Relaxed structures from a DFT study of WF6 adsorbed on TiN(111), with a full layer of O in the places of the next N, and H on one O in three

They can include metastable forms and reference structures, such as a clean host or a free molecule. Learned potentials proposed many of the starting structures, and made any amorphous part.

A slab (F6H4N36O24Ti48W), relaxed in r2SCAN+rVV10 with the first 48 atoms held:
119
Lattice="10.3475 0 0 -5.1737 8.9612 0 0 0 31" pbc="T T F"
O 1.725 0 5
O 6.898 0 5
O -0.862 1.494 5
O 4.311 1.494 5
O 1.725 2.987 5
O 6.898 2.987 5
O -0.862 4.481 5
O 4.311 4.481 5
O -3.449 5.974 5
O 1.725 5.974 5
O -0.862 7.468 5
O 4.311 7.468 5
Ti 3.449 0 5.95
Ti 8.623 0 5.95
Ti 0.862 1.494 5.95
Ti 6.036 1.494 5.95
Ti -1.725 2.987 5.95
Ti 3.449 2.987 5.95
Ti 0.862 4.481 5.95
Ti 6.036 4.481 5.95
Ti -1.725 5.974 5.95
Ti 3.449 5.974 5.95
Ti -4.311 7.468 5.95
Ti 0.862 7.468 5.95
N 0 0 7.17
N 5.174 0 7.17
N 2.587 1.494 7.17
N 7.761 1.494 7.17
N 0 2.987 7.17
N 5.174 2.987 7.17
N -2.587 4.481 7.17
N 2.587 4.481 7.17
N 0 5.974 7.17
N 5.174 5.974 7.17
N -2.587 7.468 7.17
N 2.587 7.468 7.17
Ti 1.725 0 8.389
Ti 6.898 0 8.389
Ti -0.862 1.494 8.389
Ti 4.311 1.494 8.389
Ti 1.725 2.987 8.389
Ti 6.898 2.987 8.389
Ti -0.862 4.481 8.389
Ti 4.311 4.481 8.389
Ti -3.449 5.974 8.389
Ti 1.725 5.974 8.389
Ti -0.862 7.468 8.389
Ti 4.311 7.468 8.389
N 0.868 1.493 9.619
N 6.028 1.496 9.618
N -1.718 2.985 9.619
N 3.456 2.979 9.618
N 0.87 4.459 9.602
N 6.043 4.494 9.593
N -1.722 5.985 9.613
N 3.444 5.979 9.619
N -4.305 7.474 9.613
N 0.86 7.472 9.619
N -1.728 8.958 9.61
N 3.426 8.957 9.603
Ti 10.297 -0.001 10.795
Ti 7.74 1.485 10.84
Ti 5.203 3.039 10.817
Ti -2.581 4.494 10.818
Ti 2.59 4.457 10.835
Ti 0.023 5.929 10.793
Ti 5.181 5.983 10.822
Ti 5.125 0.011 10.878
Ti 2.619 1.457 10.882
Ti 0.021 2.974 10.867
Ti -2.565 7.509 10.899
Ti 2.564 7.479 10.867
N 4.34 1.547 12.021
N -3.442 5.985 12.048
N -0.851 7.426 12.025
N -3.484 8.954 12.033
N -0.855 1.5 12.072
N 1.716 2.985 12.072
N 6.881 2.992 12.066
N -0.849 4.471 12.064
N 4.323 4.473 12.064
N 1.725 5.984 12.073
N 4.3 7.476 12.065
N 1.72 8.95 12.077
Ti 0.934 1.404 13.213
Ti 5.997 1.41 13.224
Ti 3.404 2.942 13.208
Ti -1.671 5.953 13.2
Ti 0.727 7.507 13.23
Ti 5.993 7.506 13.198
Ti 8.671 0.093 13.288
Ti 8.534 2.998 13.253
Ti 0.92 4.574 13.284
Ti 6.086 4.562 13.265
Ti 3.506 5.907 13.253
O 7.747 1.5 14.24
O 2.595 4.478 14.243
O 5.191 5.987 14.25
O -2.584 4.497 14.25
O -0.01 5.971 14.253
O -0.019 8.949 14.345
O 5.174 8.951 14.251
O 2.579 1.52 14.397
O 0.001 2.985 14.363
O 5.184 3.007 14.352
O 2.58 7.468 14.362
O -2.59 7.4 14.501
Ti 3.473 0.166 15.254
H 5.146 2.912 15.315
H -0.002 2.959 15.327
H -2.933 6.935 15.282
H 2.558 7.448 15.326
F 4.512 1.595 16.457
F -3.298 8.8 16.581
F -0.934 7.987 16.899
W 3.341 0.564 17.753
F 2.361 2.087 17.97
F 4.836 0.766 18.831
F -2.607 8.347 18.962

A slab (F6H4N36O24Ti48W), relaxed in r2SCAN+rVV10 with the first 48 atoms held:
119
Lattice="10.3475 0 0 -5.1737 8.9612 0 0 0 31" pbc="T T F"
O 1.725 0 5
O 6.898 0 5
O -0.862 1.494 5
O 4.311 1.494 5
O 1.725 2.987 5
O 6.898 2.987 5
O -0.862 4.481 5
O 4.311 4.481 5
O -3.449 5.974 5
O 1.725 5.974 5
O -0.862 7.468 5
O 4.311 7.468 5
Ti 3.449 0 5.95
Ti 8.623 0 5.95
Ti 0.862 1.494 5.95
Ti 6.036 1.494 5.95
Ti -1.725 2.987 5.95
Ti 3.449 2.987 5.95
Ti 0.862 4.481 5.95
Ti 6.036 4.481 5.95
Ti -1.725 5.974 5.95
Ti 3.449 5.974 5.95
Ti -4.311 7.468 5.95
Ti 0.862 7.468 5.95
N 0 0 7.17
N 5.174 0 7.17
N 2.587 1.494 7.17
N 7.761 1.494 7.17
N 0 2.987 7.17
N 5.174 2.987 7.17
N -2.587 4.481 7.17
N 2.587 4.481 7.17
N 0 5.974 7.17
N 5.174 5.974 7.17
N -2.587 7.468 7.17
N 2.587 7.468 7.17
Ti 1.725 0 8.389
Ti 6.898 0 8.389
Ti -0.862 1.494 8.389
Ti 4.311 1.494 8.389
Ti 1.725 2.987 8.389
Ti 6.898 2.987 8.389
Ti -0.862 4.481 8.389
Ti 4.311 4.481 8.389
Ti -3.449 5.974 8.389
Ti 1.725 5.974 8.389
Ti -0.862 7.468 8.389
Ti 4.311 7.468 8.389
N 0.862 1.497 9.617
N 6.034 1.497 9.615
N -1.719 2.987 9.614
N 3.452 2.987 9.617
N 0.86 4.477 9.613
N 6.033 4.476 9.611
N -1.726 5.979 9.614
N 3.446 5.978 9.615
N -4.307 7.469 9.615
N 0.867 7.469 9.615
N -1.727 8.959 9.614
N 3.448 8.957 9.613
Ti 5.173 0.001 10.839
Ti 2.587 1.492 10.844
Ti 7.761 1.491 10.833
Ti 2.585 4.48 10.839
Ti 7.76 4.479 10.827
Ti 0.001 5.975 10.834
Ti 5.171 5.973 10.833
Ti -5.174 8.96 10.839
Ti 0.002 2.988 10.853
Ti 5.173 2.989 10.853
Ti -2.586 7.471 10.853
Ti 2.588 7.47 10.853
N -0.856 1.5 12.067
N 4.314 1.501 12.074
N 1.713 2.986 12.075
N 6.885 2.986 12.061
N -0.855 4.47 12.062
N 4.316 4.468 12.068
N -3.446 5.983 12.061
N 1.729 5.982 12.068
N -0.875 7.47 12.068
N 4.299 7.468 12.069
N -3.443 8.952 12.075
N 1.731 8.95 12.069
Ti 8.548 2.987 13.244
Ti -1.686 5.909 13.244
Ti 3.488 0.065 13.275
Ti 8.659 0.072 13.26
Ti 0.899 1.429 13.267
Ti 6.072 1.429 13.256
Ti 3.375 2.988 13.267
Ti 0.902 4.545 13.264
Ti 6.074 4.548 13.252
Ti 3.491 5.909 13.252
Ti 0.784 7.464 13.252
Ti 5.962 7.47 13.256
O 7.758 4.477 14.24
O 2.585 1.49 14.267
O 7.76 1.495 14.26
O 2.585 4.482 14.263
O -0.006 5.969 14.259
O 5.175 5.968 14.259
O 0.002 8.956 14.263
O 5.167 8.955 14.263
O -0.01 2.99 14.374
O 5.182 2.989 14.374
O -2.59 7.453 14.376
O 2.585 7.465 14.386
H -0.14 3.057 15.334
H 5.306 3.06 15.334
H -2.59 7.307 15.335
H 2.583 7.46 15.35
F -1.275 3.674 16.735
F 6.408 3.719 16.734
F -2.57 6.005 16.748
W 7.752 4.46 17.822
F 7.725 2.933 18.857
F -1.263 5.194 18.867
F 6.445 5.239 18.866

A slab (F6H4N36O24Ti48W, net moment 0.5 μB), relaxed in r2SCAN+rVV10 with the first 48 atoms held:
119
Lattice="10.3475 0 0 -5.1737 8.9612 0 0 0 31" pbc="T T F"
O 1.725 0 5
O 6.898 0 5
O -0.862 1.494 5
O 4.311 1.494 5
O 1.725 2.987 5
O 6.898 2.987 5
O -0.862 4.481 5
O 4.311 4.481 5
O -3.449 5.974 5
O 1.725 5.974 5
O -0.862 7.468 5
O 4.311 7.468 5
Ti 3.449 0 5.95
Ti 8.623 0 5.95
Ti 0.862 1.494 5.95
Ti 6.036 1.494 5.95
Ti -1.725 2.987 5.95
Ti 3.449 2.987 5.95
Ti 0.862 4.481 5.95
Ti 6.036 4.481 5.95
Ti -1.725 5.974 5.95
Ti 3.449 5.974 5.95
Ti -4.311 7.468 5.95
Ti 0.862 7.468 5.95
N 0 0 7.17
N 5.174 0 7.17
N 2.587 1.494 7.17
N 7.761 1.494 7.17
N 0 2.987 7.17
N 5.174 2.987 7.17
N -2.587 4.481 7.17
N 2.587 4.481 7.17
N 0 5.974 7.17
N 5.174 5.974 7.17
N -2.587 7.468 7.17
N 2.587 7.468 7.17
Ti 1.725 0 8.389
Ti 6.898 0 8.389
Ti -0.862 1.494 8.389
Ti 4.311 1.494 8.389
Ti 1.725 2.987 8.389
Ti 6.898 2.987 8.389
Ti -0.862 4.481 8.389
Ti 4.311 4.481 8.389
Ti -3.449 5.974 8.389
Ti 1.725 5.974 8.389
Ti -0.862 7.468 8.389
Ti 4.311 7.468 8.389
N 0.862 1.496 9.617
N 6.034 1.497 9.615
N -1.719 2.986 9.613
N 3.451 2.987 9.617
N 0.861 4.477 9.613
N 6.032 4.476 9.611
N -1.726 5.98 9.613
N 3.446 5.978 9.615
N -4.307 7.469 9.615
N 0.867 7.47 9.615
N -1.727 8.96 9.614
N 3.448 8.957 9.613
Ti 5.173 0.001 10.84
Ti 2.587 1.493 10.846
Ti 7.762 1.49 10.832
Ti 2.585 4.48 10.84
Ti 7.76 4.479 10.824
Ti 0.001 5.975 10.832
Ti 5.171 5.973 10.832
Ti -5.173 8.96 10.839
Ti 0.003 2.988 10.852
Ti 5.173 2.989 10.852
Ti -2.585 7.472 10.852
Ti 2.588 7.47 10.852
N -0.855 1.5 12.067
N 4.314 1.501 12.076
N 1.714 2.986 12.076
N 6.885 2.985 12.06
N -0.854 4.47 12.06
N 4.316 4.468 12.068
N -3.446 5.983 12.059
N 1.729 5.982 12.068
N -0.875 7.471 12.068
N 4.299 7.468 12.069
N -3.443 8.952 12.076
N 1.731 8.951 12.069
Ti 8.549 2.987 13.243
Ti -1.685 5.911 13.243
Ti 3.487 0.064 13.279
Ti 8.658 0.072 13.261
Ti 0.898 1.432 13.271
Ti 6.07 1.431 13.258
Ti 3.378 2.989 13.271
Ti 0.902 4.543 13.266
Ti 6.073 4.547 13.251
Ti 3.492 5.91 13.253
Ti 0.786 7.464 13.252
Ti 5.964 7.472 13.258
O 7.759 4.478 14.232
O 2.585 1.49 14.266
O 7.76 1.496 14.256
O 2.585 4.484 14.261
O -0.007 5.969 14.256
O 5.176 5.968 14.256
O 0.003 8.955 14.261
O 5.166 8.955 14.261
O -0.013 2.992 14.373
O 5.185 2.99 14.374
O -2.59 7.45 14.373
O 2.585 7.465 14.386
H -0.169 3.073 15.331
H 5.332 3.076 15.332
H -2.588 7.271 15.33
H 2.582 7.46 15.351
F -1.253 3.663 16.696
F 6.387 3.728 16.697
F -2.551 6.04 16.696
W 7.76 4.477 17.766
F 7.723 2.932 18.777
F -1.23 5.218 18.774
F 6.441 5.282 18.776

A slab (F6H4N36O24Ti48W, net moment 0.4 μB), relaxed in rev-vdW-DF2 with the first 48 atoms held:
119
Lattice="10.362 0 0 -5.181 8.9737 0 0 0 31.0434" pbc="T T F"
O 1.727 0 5.007
O 6.908 0 5.007
O -0.863 1.496 5.007
O 4.317 1.496 5.007
O 1.727 2.991 5.007
O 6.908 2.991 5.007
O -0.863 4.487 5.007
O 4.317 4.487 5.007
O -3.454 5.982 5.007
O 1.727 5.982 5.007
O -0.863 7.479 5.007
O 4.317 7.479 5.007
Ti 3.454 0 5.958
Ti 8.635 0 5.958
Ti 0.863 1.496 5.958
Ti 6.045 1.496 5.958
Ti -1.727 2.991 5.958
Ti 3.454 2.991 5.958
Ti 0.863 4.487 5.958
Ti 6.045 4.487 5.958
Ti -1.727 5.982 5.958
Ti 3.454 5.982 5.958
Ti -4.317 7.479 5.958
Ti 0.863 7.479 5.958
N 0 0 7.18
N 5.181 0 7.18
N 2.591 1.496 7.18
N 7.772 1.496 7.18
N 0 2.991 7.18
N 5.181 2.991 7.18
N -2.591 4.487 7.18
N 2.591 4.487 7.18
N 0 5.982 7.18
N 5.181 5.982 7.18
N -2.591 7.479 7.18
N 2.591 7.479 7.18
Ti 1.727 0 8.401
Ti 6.908 0 8.401
Ti -0.863 1.496 8.401
Ti 4.317 1.496 8.401
Ti 1.727 2.991 8.401
Ti 6.908 2.991 8.401
Ti -0.863 4.487 8.401
Ti 4.317 4.487 8.401
Ti -3.454 5.982 8.401
Ti 1.727 5.982 8.401
Ti -0.863 7.479 8.401
Ti 4.317 7.479 8.401
N 0.864 1.499 9.63
N 6.042 1.5 9.628
N -1.721 2.991 9.627
N 3.456 2.991 9.63
N 0.862 4.483 9.626
N 6.041 4.483 9.625
N -1.728 5.988 9.627
N 3.451 5.986 9.629
N -4.313 7.479 9.628
N 0.868 7.48 9.628
N -1.729 8.972 9.628
N 3.453 8.97 9.626
Ti 7.772 1.494 10.847
Ti -2.591 4.486 10.84
Ti 0.001 5.984 10.848
Ti 5.179 5.982 10.847
Ti 0.001 -0.001 10.854
Ti 5.18 0.001 10.854
Ti 2.59 1.495 10.86
Ti 0.003 2.992 10.867
Ti 5.18 2.993 10.867
Ti 2.589 4.487 10.854
Ti -2.589 7.483 10.867
Ti 2.591 7.48 10.868
N -0.857 1.503 12.081
N 4.32 1.503 12.09
N 1.716 2.991 12.091
N 6.894 2.99 12.074
N -0.855 4.477 12.075
N 4.321 4.475 12.082
N -3.451 5.993 12.073
N 1.731 5.991 12.082
N -0.876 7.481 12.082
N 4.305 7.479 12.083
N -3.448 8.965 12.091
N 1.733 8.964 12.084
Ti 3.492 0.064 13.294
Ti 8.67 0.072 13.277
Ti 0.899 1.433 13.286
Ti 6.079 1.433 13.274
Ti 3.382 2.993 13.286
Ti 8.561 2.992 13.258
Ti 0.903 4.551 13.281
Ti 6.082 4.554 13.266
Ti -1.689 5.919 13.258
Ti 3.496 5.919 13.269
Ti 0.786 7.475 13.269
Ti 5.971 7.481 13.274
O 2.589 1.493 14.294
O 7.771 1.498 14.284
O 2.588 4.49 14.289
O 7.769 4.484 14.262
O -0.007 5.979 14.283
O 5.183 5.976 14.283
O 0.003 8.969 14.289
O 5.174 8.968 14.289
O -0.014 2.997 14.402
O 5.192 2.996 14.402
O -2.594 7.461 14.402
O 2.589 7.476 14.411
H -0.149 3.068 15.372
H 5.321 3.07 15.372
H -2.595 7.305 15.371
H 2.586 7.471 15.385
F -1.268 3.689 16.825
F 6.409 3.729 16.824
F -2.576 6.035 16.822
W 7.763 4.485 17.919
F 7.74 2.95 18.967
F -1.258 5.236 18.965
F 6.443 5.274 18.964

A slab (F6H4N36O24Ti48W, net moment 0.5 μB), relaxed in vdW-DF2 with the first 48 atoms held:
119
Lattice="10.6041 0 0 -5.3021 9.1834 0 0 0 31.7688" pbc="T T F"
O 1.768 0 5.124
O 7.069 0 5.124
O -0.883 1.531 5.124
O 4.418 1.531 5.124
O 1.768 3.061 5.124
O 7.069 3.061 5.124
O -0.883 4.592 5.124
O 4.418 4.592 5.124
O -3.535 6.122 5.124
O 1.768 6.122 5.124
O -0.883 7.653 5.124
O 4.418 7.653 5.124
Ti 3.534 0 6.098
Ti 8.837 0 6.098
Ti 0.883 1.531 6.098
Ti 6.186 1.531 6.098
Ti -1.768 3.061 6.098
Ti 3.534 3.061 6.098
Ti 0.883 4.592 6.098
Ti 6.186 4.592 6.098
Ti -1.768 6.122 6.098
Ti 3.534 6.122 6.098
Ti -4.418 7.653 6.098
Ti 0.883 7.653 6.098
N 0 0 7.348
N 5.302 0 7.348
N 2.651 1.531 7.348
N 7.953 1.531 7.348
N 0 3.061 7.348
N 5.302 3.061 7.348
N -2.651 4.592 7.348
N 2.651 4.592 7.348
N 0 6.122 7.348
N 5.302 6.122 7.348
N -2.651 7.653 7.348
N 2.651 7.653 7.348
Ti 1.768 0 8.597
Ti 7.069 0 8.597
Ti -0.883 1.531 8.597
Ti 4.418 1.531 8.597
Ti 1.768 3.061 8.597
Ti 7.069 3.061 8.597
Ti -0.883 4.592 8.597
Ti 4.418 4.592 8.597
Ti -3.535 6.122 8.597
Ti 1.768 6.122 8.597
Ti -0.883 7.653 8.597
Ti 4.418 7.653 8.597
N -1.761 3.061 9.85
N 0.882 4.587 9.85
N 6.182 4.587 9.848
N 3.533 9.179 9.85
N 0.884 1.534 9.854
N 6.183 1.535 9.852
N 3.538 3.061 9.854
N -1.769 6.129 9.85
N 3.531 6.127 9.852
N -4.413 7.654 9.852
N 0.889 7.655 9.852
N -1.77 9.181 9.852
Ti 0.001 -0.001 11.1
Ti 5.301 0.001 11.101
Ti 2.651 1.53 11.107
Ti 7.953 1.528 11.092
Ti 0.003 3.063 11.125
Ti 5.302 3.064 11.125
Ti -2.651 4.591 11.084
Ti 2.65 4.591 11.101
Ti 0.001 6.123 11.092
Ti 5.3 6.122 11.092
Ti -2.649 7.658 11.125
Ti 2.653 7.656 11.125
N -0.878 1.537 12.362
N 4.421 1.537 12.371
N 1.758 3.061 12.372
N 7.058 3.059 12.355
N -0.876 4.583 12.355
N 4.422 4.581 12.364
N -3.532 6.131 12.354
N 1.771 6.129 12.364
N -0.895 7.656 12.364
N 4.408 7.653 12.365
N -3.529 9.176 12.372
N 1.773 9.175 12.365
Ti 3.578 0.074 13.609
Ti 8.878 0.082 13.591
Ti 0.926 1.46 13.601
Ti 6.226 1.458 13.587
Ti 3.453 3.063 13.6
Ti 8.752 3.062 13.571
Ti 0.93 4.665 13.596
Ti 6.229 4.67 13.58
Ti 3.584 6.05 13.582
Ti -1.722 6.051 13.571
Ti 0.796 7.65 13.582
Ti 6.103 7.659 13.588
O 2.65 1.528 14.603
O 7.953 1.533 14.589
O 2.649 4.596 14.597
O 7.951 4.59 14.563
O -0.005 6.118 14.589
O 5.305 6.117 14.589
O 0.003 9.179 14.597
O 5.295 9.178 14.597
O -0.013 3.067 14.715
O 5.314 3.066 14.715
O -2.653 7.636 14.715
O 2.65 7.651 14.725
H -0.138 3.133 15.683
H 5.433 3.134 15.683
H -2.654 7.491 15.682
H 2.648 7.647 15.697
F -1.298 3.776 17.145
F 6.572 3.817 17.146
F -2.631 6.165 17.145
W 7.951 4.586 18.261
F 7.929 3.021 19.318
F -1.285 5.351 19.316
F 6.606 5.389 19.317
